Relaxed crystal structures

HfH (P42/mmc), relaxed in r2SCAN:
{"group": "P4_2/mmc", "cell": {"a": 3.202, "c": 4.827}, "sites": [["Hf", "2c", 0, 0.5, 0], ["H", "2e", 0, 0, 0.25]]}

ScH (P-3m1), relaxed in r2SCAN:
{"group": "P-3m1", "cell": {"a": 3.388, "c": 5.313}, "sites": [["Sc", "2d", "1/3", "2/3", 0.2372], ["H", "2d", "1/3", "2/3", 0.8494]]}

HfH (R-3m), relaxed in r2SCAN:
{"group": "R-3m", "cell": {"a": 3.272, "c": 16.274}, "sites": [["Hf", "6c", 0, 0, 0.2427], ["H", "6c", 0, 0, 0.3718]]}
